Relaxed surfaces of Ge7Si9 (P1)

Miller indices refer to the conventional cell with roughly a = 6.8 Å, b = 10.4 Å, c = 10.4 Å, alpha = 98.2°, beta = 102.6°, gamma = 102.6°. A slab's termination, or an adsorbate's site, needn't be the most stable one. Unless it was free, the lattice is the bulk crystal's, which may come from another functional.

A (10-1) slab (56 Ge and 72 Si atoms), relaxed in r2SCAN with the first 44 atoms held:
128
Lattice="10.3553 0 0 4.4324 21.3394 0 0 0 26.2205" pbc="T T F"
Si 5.936 4.611 11.16
Si 4.42 9.905 11.186
Si 13.33 15.28 11.16
Si 11.814 20.574 11.186
Si 5.187 0.022 11.574
Ge 3.72 5.439 11.577
Si 2.226 10.692 11.574
Ge 11.114 16.108 11.577
Ge 2.215 3.545 11.94
Si 11.112 8.884 11.939
Ge 9.609 14.215 11.94
Si 8.15 19.554 11.939
Ge 10.32 4.391 12.313
Ge 7.358 15.061 12.313
Ge 8.884 9.678 12.379
Ge 5.923 20.348 12.379
Ge 8.873 2.468 12.733
Si 7.397 7.826 12.735
Ge 5.911 13.138 12.733
Si 4.436 18.495 12.735
Ge 6.629 3.36 13.089
Ge 5.183 8.69 13.131
Ge 3.668 14.03 13.089
Ge 12.576 19.36 13.131
Ge 5.176 1.441 13.509
Si 3.708 6.839 13.528
Ge 12.57 12.111 13.509
Si 11.102 17.508 13.528
Ge 2.918 2.28 13.902
Ge 11.855 7.696 13.89
Ge 10.312 12.949 13.902
Ge 8.893 18.366 13.89
Si 1.44 0.439 14.313
Ge 10.322 5.828 14.29
Si 8.834 11.108 14.313
Ge 7.361 16.498 14.29
Si 9.605 1.242 14.667
Si 8.108 6.671 14.663
Si 6.644 11.912 14.667
Si 5.146 17.341 14.663
Ge 6.635 4.813 15.062
Si 5.165 10.121 15.076
Ge 3.674 15.483 15.062
Si 12.559 20.791 15.076
Ge 9.037 0.464 7.088
Ge 4.405 16.485 7.171
Ge 4.444 0.095 7.438
Ge 4.126 10.392 7.46
Ge 10.342 16.194 7.468
Si 5.739 5.225 7.679
Ge 1.753 3.242 7.792
Si 10.436 8.409 7.907
Si 12.706 15.502 7.94
Ge 11.332 20.777 7.861
Ge 3.469 5.053 8.245
Ge 12.135 10.184 8.23
Ge 8.646 14.547 8.419
Si 6.176 14.856 8.417
Si 4.905 20.242 8.417
Si 7.277 19.871 8.497
Ge 8.333 2.268 8.849
Si 8.327 8.934 8.841
Ge 4.953 12.688 8.804
Si 10.097 3.92 8.923
Si 6.471 7.388 8.882
Si 14.108 18.198 8.922
Si 6.088 3.342 9.18
Si 4.439 8.625 9.245
Si 11.893 19.014 9.341
Si 2.891 13.757 9.355
Ge 4.545 1.408 9.612
Si 10.273 17.337 9.644
Si 2.947 6.838 9.694
Ge 11.663 12.029 9.715
Si 2.237 2.161 9.973
Si 11.061 7.492 10.027
Si 9.402 12.787 9.962
Si 8.032 18.138 9.99
Ge 7.996 10.844 10.337
Ge 0.771 0.269 10.413
Si 9.605 5.669 10.388
Si 6.597 16.248 10.377
Si 8.873 1.039 10.842
Si 5.816 11.718 10.808
Si 7.399 6.423 10.85
Si 4.449 17.09 10.859
Si 5.933 0.249 15.443
Si 4.443 5.651 15.426
Si 2.977 10.919 15.41
Si 11.801 16.296 15.381
Si 11.949 9.094 15.848
Ge 10.316 14.466 15.802
Si 8.82 19.817 15.828
Ge 3.009 3.769 15.929
Si 9.764 9.999 16.233
Si 6.603 20.598 16.245
Si 11.13 4.715 16.313
Si 8.102 15.34 16.26
Si 8.237 8.213 16.497
Si 4.998 18.844 16.55
Ge 9.537 2.93 16.558
Ge 6.688 13.388 16.585
Si 6.029 8.834 16.867
Si 4.383 14.03 16.92
Si 7.271 3.676 17.043
Si 13.101 19.591 17.054
Si 6.182 1.558 17.397
Si 3.764 1.962 17.405
Si 4.785 6.919 17.365
Si 2.914 12.211 17.353
Si 11.776 17.527 17.369
Ge 9.41 18.069 17.37
Si 9.406 11.812 17.777
Si 11.224 13.395 17.783
Ge 2.607 8.103 17.867
Ge 10.14 1.061 17.951
Ge 8.765 6.448 18.005
Ge 5.731 17.205 18.116
Si 2.173 0.444 18.305
Si 5.607 10.602 18.295
Ge 11.23 6.094 18.387
Ge 3.8 15.758 18.462
Si 8.088 0.044 18.591
Ge 8.067 16.368 18.556
Ge 6.606 5.459 18.706
Ge 7.28 12.356 18.844
Ge 3.356 10.418 19.052
Ge 11.785 15.635 19.165

A (01-2) slab (42 Ge and 54 Si atoms), relaxed in r2SCAN with the first 40 atoms held:
96
Lattice="6.7779 0 0 -0.0122 20.7093 0 0 0 28.3603" pbc="T T F"
Ge 0.02 17.038 11.196
Si 1.189 2.198 11.488
Ge 1.182 12.547 11.456
Ge 5.646 13.3 11.745
Ge 5.681 2.918 11.783
Ge 0.049 8.864 12.061
Si 0.046 19.253 12.11
Ge 4.514 9.605 12.338
Ge 4.541 19.946 12.425
Si 5.689 5.136 12.7
Ge 5.645 15.534 12.735
Ge 3.41 5.846 12.966
Si 3.375 16.254 13.022
Si 4.525 1.465 13.319
Ge 4.511 11.836 13.334
Si 2.281 2.177 13.586
Si 2.259 12.596 13.6
Ge 3.378 8.111 13.887
Si 3.369 18.444 13.894
Si 1.139 8.87 14.191
Si 1.149 19.202 14.197
Si 2.249 4.372 14.466
Si 2.259 14.778 14.492
Si 0.043 5.144 14.762
Si 0.036 15.498 14.831
Si 1.139 0.706 15.047
Ge 1.131 11.092 15.092
Si 5.698 1.452 15.364
Si 5.657 11.84 15.447
Ge 0.052 7.361 15.701
Si 0.037 17.705 15.664
Ge 4.543 8.162 16.029
Ge 4.542 18.42 15.989
Ge 5.704 3.671 16.288
Si 5.699 14.031 16.32
Ge 3.391 4.423 16.578
Ge 3.414 14.751 16.615
Si 4.568 10.377 16.943
Ge 4.559 20.697 16.894
Ge 2.258 0.729 17.171
Ge 2.197 16.784 7.184
Ge 6.629 8.206 7.287
Ge 1.913 12.119 7.696
Ge 1.392 4.316 7.75
Ge 5.514 14.658 7.772
Si 1.187 14.469 7.932
Si 1.597 6.778 7.997
Ge 0.44 18.265 8.047
Ge 0.36 0.1 8.186
Si 0.015 10.489 8.352
Si 6.007 4.487 8.628
Si 4.378 11.22 8.753
Si 5.586 6.733 8.978
Ge 5.56 16.811 9.027
Si 4.984 0.589 9.14
Si 3.301 17.61 9.254
Si 3.366 7.406 9.38
Si 4.573 2.883 9.615
Si 4.592 13.37 9.622
Si 2.322 3.669 9.943
Si 2.346 14.006 9.967
Si 3.344 9.636 10.191
Ge 3.345 19.883 10.181
Si 1.094 10.355 10.494
Si 1.105 0.021 10.564
Si 2.307 5.858 10.854
Ge 2.297 16.227 10.914
Ge 0.002 6.573 11.137
Ge 2.292 11.041 17.211
Si 3.409 16.956 17.539
Ge 3.437 6.676 17.599
Ge 1.12 17.703 17.778
Si 1.147 7.383 17.896
Ge 2.138 2.951 18.147
Si 2.271 13.251 18.099
Si 0.068 14.041 18.42
Si 6.655 3.708 18.507
Si 1.28 9.591 18.804
Ge 0.995 20.003 18.78
Si 5.816 10.294 19.01
Si 5.486 0.032 19.135
Si 0.037 16.215 19.311
Si 0.209 5.859 19.442
Si 5.444 12.521 19.467
Si 4.582 16.887 19.605
Si 4.522 6.615 19.807
Si 3.619 3.545 19.879
Si 4.209 8.992 20.073
Si 3.287 12.863 20.214
Ge 5.675 2.284 20.254
Ge 2.346 18.824 20.477
Ge 3.022 15.319 20.598
Si 2.638 5.423 20.818
Ge 4.725 19.054 20.793
Ge 2.42 10.368 20.913
Ge 1.196 16.728 21.411

A (1-10) slab (28 Ge and 36 Si atoms), relaxed in r2SCAN with the first 22 atoms held:
64
Lattice="10.3555 0 0 2.9608 10.6691 0 0 0 26.1976" pbc="T T F"
Si 9.638 4.503 11.16
Si 11.099 9.851 11.184
Si 8.201 6.332 11.541
Si 6.689 0.993 11.609
Si 4.498 0.17 11.958
Ge 5.996 5.478 11.964
Si 3.057 2.011 12.315
Ge 4.499 7.37 12.382
Ge 0.823 1.233 12.726
Si 2.272 6.566 12.728
Ge 9.618 3.077 13.09
Ge 11.153 8.419 13.108
Si 7.417 2.213 13.504
Ge 8.888 7.559 13.493
Si 6.009 4.063 13.909
Si 7.423 9.426 13.86
Ge 3.784 3.223 14.257
Si 5.263 8.591 14.3
Ge 2.284 5.12 14.623
Ge 3.765 10.432 14.686
Ge 10.373 4.327 15.046
Si 11.871 9.669 15.027
Ge 1.411 4.613 7.006
Ge 11.079 10.49 7.535
Ge 5.379 5.339 7.711
Si 9.518 4.875 7.837
Si 3.709 0.384 7.888
Si 7.643 6.208 8.238
Si 6.005 0.753 8.284
Ge 2.013 2.324 8.358
Si 10.092 1.257 8.809
Ge 11.856 6.581 8.83
Ge 3.965 7.067 8.766
Si 10.535 8.699 9.191
Si 8.899 3.199 9.356
Ge 6.622 2.538 9.708
Si 8.313 7.924 9.652
Si 6.8 9.763 9.919
Si 5.086 4.343 10.025
Si 2.921 3.385 10.399
Ge 4.583 8.826 10.371
Ge 2.962 10.64 10.794
Ge 1.536 5.257 10.9
Si 7.511 0.812 15.39
Si 8.839 6.129 15.407
Si 6.69 5.224 15.846
Ge 8.246 10.652 15.815
Si 5.274 7.155 16.227
Si 3.908 1.887 16.261
Si 1.716 1.09 16.562
Ge 2.942 6.45 16.635
Ge 10.465 2.763 16.932
Ge 11.675 8.354 17.04
Si 7.684 8.875 17.316
Si 8.37 1.729 17.367
Si 9.416 7.273 17.374
Ge 4.72 3.61 17.836
Si 7.183 3.837 17.815
Si 4.051 10.007 17.896
Si 11.011 4.578 18.325
Si 5.671 8.29 18.306
Ge 12.159 10.249 18.712
Ge 3.015 5.238 18.842
Ge 8.896 5.49 19.058
